Relaxed crystal structures

Ti3MoC3 (Cmcm), relaxed in r2SCAN+rVV10:
{"group": "Cmcm", "cell": {"a": 8.636, "b": 8.417, "c": 4.312}, "sites": [["Ti", "4c", 0, 0.1202, 0.25], ["Ti", "8g", 0.2385, 0.8722, 0.25], ["Mo", "4c", 0, 0.6054, 0.25], ["C", "4c", 0, 0.8676, 0.25], ["C", "8g", 0.2502, 0.625, 0.25]]}

Nb2MoC2Cl2 (R-3m), relaxed in r2SCAN+rVV10:
{"group": "R-3m", "cell": {"a": 3.379, "c": 32.3}, "sites": [["Mo", "3a", 0, 0, 0], ["C", "6c", 0, 0, 0.2961], ["Nb", "6c", 0, 0, 0.3973], ["Cl", "6c", 0, 0, 0.1198]]}

MoBe2C2 (P-3m1), relaxed in r2SCAN+rVV10:
{"group": "P-3m1", "cell": {"a": 3.024, "c": 5.16}, "sites": [["Mo", "1a", 0, 0, 0], ["C", "2d", "1/3", "2/3", 0.2695], ["Be", "2d", "1/3", "2/3", 0.6304]]}

Mo4C15O4N3Cl8 (Amm2), relaxed in r2SCAN+rVV10:
{"group": "Amm2", "cell": {"a": 10.182, "b": 7.376, "c": 12.649}, "sites": [["Mo", "4d", 0, 0.2499, 0.109], ["Mo", "4d", 0, 0.2499, 0.8942], ["O", "2a", 0, 0, 0.1126], ["O", "2a", 0, 0, 0.8907], ["O", "2a", 0, 0, 0.3908], ["O", "2a", 0, 0, 0.6123], ["Cl", "8f", 0.1941, 0.2495, 0.0017], ["Cl", "8f", 0.1676, 0.2502, 0.2515], ["N", "2b", 0.5, 0, -0.0052], ["N", "2b", 0.5, 0, 0.328], ["N", "2b", 0.5, 0, 0.6616], ["C", "2b", 0.5, 0, 0.1056], ["C", "2b", 0.5, 0, 0.4388], ["C", "2b", 0.5, 0, 0.7722], ["C", "4e", 0.5, 0.3333, -0.0052], ["C", "4e", 0.5, 0.3348, 0.107], ["C", "4e", 0.5, 0.3331, 0.3283], ["C", "4e", 0.5, 0.3347, 0.4403], ["C", "4e", 0.5, 0.3333, 0.6615], ["C", "4e", 0.5, 0.335, 0.7737]]}

Mo8C15O8N3Cl16 (C2), relaxed in r2SCAN+rVV10:
{"group": "C2", "cell": {"a": 7.351, "b": 12.838, "c": 16.841, "beta": 91.7}, "sites": [["Mo", "4c", 0.2709, 0.9462, 0.2991], ["Mo", "4c", 0.9496, 0.0528, 0.3001], ["Mo", "4c", 0.5206, 0.1963, 0.3002], ["Mo", "4c", 0.1992, 0.3029, 0.2993], ["O", "4c", 0.4007, 0.0696, 0.2993], ["O", "4c", 0.0694, 0.1795, 0.2992], ["O", "4c", 0.6506, 0.3196, 0.2993], ["O", "4c", 0.3195, 0.4295, 0.2993], ["Cl", "4c", 0.101, -0.0001, 0.1826], ["Cl", "4c", 0.1201, -0.0008, 0.4159], ["Cl", "4c", 0.3533, 0.2492, 0.1828], ["Cl", "4c", 0.366, 0.25, 0.416], ["Cl", "4c", 0.4783, 0.8745, 0.1982], ["Cl", "4c", 0.4916, 0.8746, 0.3978], ["Cl", "4c", 0.7282, 0.1246, 0.1997], ["Cl", "4c", 0.7419, 0.1245, 0.3992], ["N", "2a", 0, 0.0253, 0], ["N", "2a", 0, 0.3587, 0], ["N", "2a", 0, 0.6919, 0], ["C", "2a", 0, 0.1353, 0], ["C", "2a", 0, 0.4685, 0], ["C", "2a", 0, 0.802, 0], ["C", "4c", 0.3333, 0.0253, -0.0001], ["C", "4c", 0.3348, 0.1368, 0.0002], ["C", "4c", 0.3332, 0.3586, -0.0001], ["C", "4c", 0.3348, 0.4701, 0.0007], ["C", "4c", 0.3334, 0.692, 0.0001], ["C", "4c", 0.3349, 0.8035, 0.0002]]}

Mo2C8O2NCl4 (Amm2), relaxed in r2SCAN+rVV10:
{"group": "Amm2", "cell": {"a": 10.193, "b": 7.392, "c": 12.693}, "sites": [["Mo", "4d", 0, 0.2499, 0.109], ["Mo", "4d", 0, 0.25, 0.8946], ["O", "2a", 0, 0, 0.1125], ["O", "2a", 0, 0, 0.891], ["O", "2a", 0, 0, 0.3914], ["O", "2a", 0, 0, 0.6123], ["Cl", "8f", 0.1935, 0.249, 0.0018], ["Cl", "8f", 0.1668, 0.2498, 0.2519], ["C", "2b", 0.5, 0, 0.9247], ["N", "2b", 0.5, 0, 0.2579], ["N", "2b", 0.5, 0, 0.5914], ["C", "2b", 0.5, 0, 0.0356], ["C", "2b", 0.5, 0, 0.3684], ["C", "2b", 0.5, 0, 0.7017], ["C", "4e", 0.5, 0.3345, 0.9244], ["C", "4e", 0.5, 0.3349, 0.0363], ["C", "4e", 0.5, 0.3325, 0.2577], ["C", "4e", 0.5, 0.3338, 0.3694], ["C", "4e", 0.5, 0.3332, 0.592], ["C", "4e", 0.5, 0.3344, 0.7029]]}

Mo2C8O2NCl4 (Amm2), relaxed in PBEsol:
{"group": "Amm2", "cell": {"a": 10.717, "b": 7.402, "c": 12.702}, "sites": [["Mo", "4d", 0, 0.25, 0.109], ["Mo", "4d", 0, 0.25, 0.8947], ["O", "2a", 0, 0, 0.1121], ["O", "2a", 0, 0, 0.8916], ["O", "2a", 0, 0, 0.3917], ["O", "2a", 0, 0, 0.612], ["Cl", "8f", 0.1822, 0.2497, 0.0019], ["Cl", "8f", 0.1551, 0.2501, 0.2519], ["C", "2b", 0.5, 0, 0.938], ["N", "2b", 0.5, 0, 0.2712], ["N", "2b", 0.5, 0, 0.6046], ["C", "2b", 0.5, 0, 0.049], ["C", "2b", 0.5, 0, 0.3816], ["C", "2b", 0.5, 0, 0.715], ["C", "4e", 0.5, 0.3343, 0.9377], ["C", "4e", 0.5, 0.3348, 0.0497], ["C", "4e", 0.5, 0.3325, 0.2709], ["C", "4e", 0.5, 0.3338, 0.3828], ["C", "4e", 0.5, 0.3331, 0.6052], ["C", "4e", 0.5, 0.3348, 0.7165]]}

Mo4C15O3N4Cl8 (Amm2), relaxed in r2SCAN+rVV10:
{"group": "Amm2", "cell": {"a": 10.16, "b": 7.378, "c": 12.639}, "sites": [["Mo", "4d", 0, 0.2456, 0.1095], ["Mo", "4d", 0, 0.2495, 0.8962], ["N", "2a", 0, 0, 0.1173], ["O", "2a", 0, 0, 0.8903], ["O", "2a", 0, 0, 0.3934], ["O", "2a", 0, 0, 0.6237], ["Cl", "8f", 0.1946, 0.2513, 0.0033], ["Cl", "8f", 0.1687, 0.2487, 0.2541], ["N", "2b", 0.5, 0, 0.9881], ["N", "2b", 0.5, 0, 0.3213], ["N", "2b", 0.5, 0, 0.6549], ["C", "2b", 0.5, 0, 0.099], ["C", "2b", 0.5, 0, 0.4322], ["C", "2b", 0.5, 0, 0.7655], ["C", "4e", 0.5, 0.3333, 0.9882], ["C", "4e", 0.5, 0.3349, 0.1004], ["C", "4e", 0.5, 0.3331, 0.3216], ["C", "4e", 0.5, 0.3347, 0.4337], ["C", "4e", 0.5, 0.3333, 0.6549], ["C", "4e", 0.5, 0.3351, 0.7671]]}

Mo2C8O2NCl2F2 (Amm2), relaxed in r2SCAN+rVV10:
{"group": "Amm2", "cell": {"a": 9.512, "b": 7.397, "c": 12.544}, "sites": [["Mo", "4d", 0, 0.2499, 0.1036], ["Mo", "4d", 0, 0.2501, 0.9024], ["O", "2a", 0, 0, 0.1097], ["O", "2a", 0, 0, 0.8957], ["O", "2a", 0, 0, 0.3962], ["O", "2a", 0, 0, 0.6104], ["F", "8f", 0.1711, 0.2504, 0.003], ["Cl", "8f", 0.1742, 0.2488, 0.2529], ["C", "2b", 0.5, 0, 0.8739], ["N", "2b", 0.5, 0, 0.2073], ["N", "2b", 0.5, 0, 0.5406], ["C", "2b", 0.5, 0, -0.0148], ["C", "2b", 0.5, 0, 0.3179], ["C", "2b", 0.5, 0, 0.6512], ["C", "4e", 0.5, 0.3343, 0.8737], ["C", "4e", 0.5, 0.3349, -0.0142], ["C", "4e", 0.5, 0.3326, 0.207], ["C", "4e", 0.5, 0.3339, 0.3189], ["C", "4e", 0.5, 0.3332, 0.5413], ["C", "4e", 0.5, 0.3345, 0.6525]]}

Mo2C8O2NCl4 (Cmmm), relaxed in r2SCAN+rVV10:
{"group": "Cmmm", "cell": {"a": 7.394, "b": 12.694, "c": 10.179}, "sites": [["Mo", "8p", 0.2499, 0.1072, 0], ["C", "4j", 0, 0.0556, 0.5], ["C", "4j", 0, 0.3884, 0.5], ["C", "8q", 0.1657, 0.1116, 0.5], ["C", "8q", 0.1656, 0.4437, 0.5], ["C", "8q", 0.1669, 0.2222, 0.5], ["O", "4i", 0, 0.1108, 0], ["O", "4i", 0, 0.3894, 0], ["N", "4j", 0, 0.278, 0.5], ["Cl", "8m", 0.25, 0.25, 0.1671], ["Cl", "8o", 0.2494, 0, 0.1934]]}

Mo2C8O2NCl4 (P2/m), relaxed in r2SCAN+rVV10:
{"group": "P2/m", "cell": {"a": 7.392, "b": 10.161, "c": 7.345, "beta": 120.2}, "sites": [["Mo", "2m", 0.3573, 0, 0.2145], ["Mo", "2m", 0.8573, 0, 0.2146], ["O", "2m", 0.1106, 0, 0.2211], ["O", "2m", 0.6106, 0, 0.2212], ["Cl", "4o", 0.2502, 0.1941, 0.0002], ["Cl", "2l", 0.5, 0.1666, 0.5], ["Cl", "2k", 0, 0.1665, 0.5], ["N", "2n", 0.223, 0.5, 0.1116], ["C", "2n", 0.4438, 0.5, 0.2218], ["C", "2n", 0.8895, 0.5, 0.4448], ["C", "2n", 0.2221, 0.5, 0.4439], ["C", "2n", 0.222, 0.5, 0.7783], ["C", "2n", 0.4455, 0.5, 0.5565], ["C", "2n", 0.4455, 0.5, 0.8886], ["C", "2n", 0.8896, 0.5, 0.7795], ["C", "2n", 0.8897, 0.5, 0.1102]]}
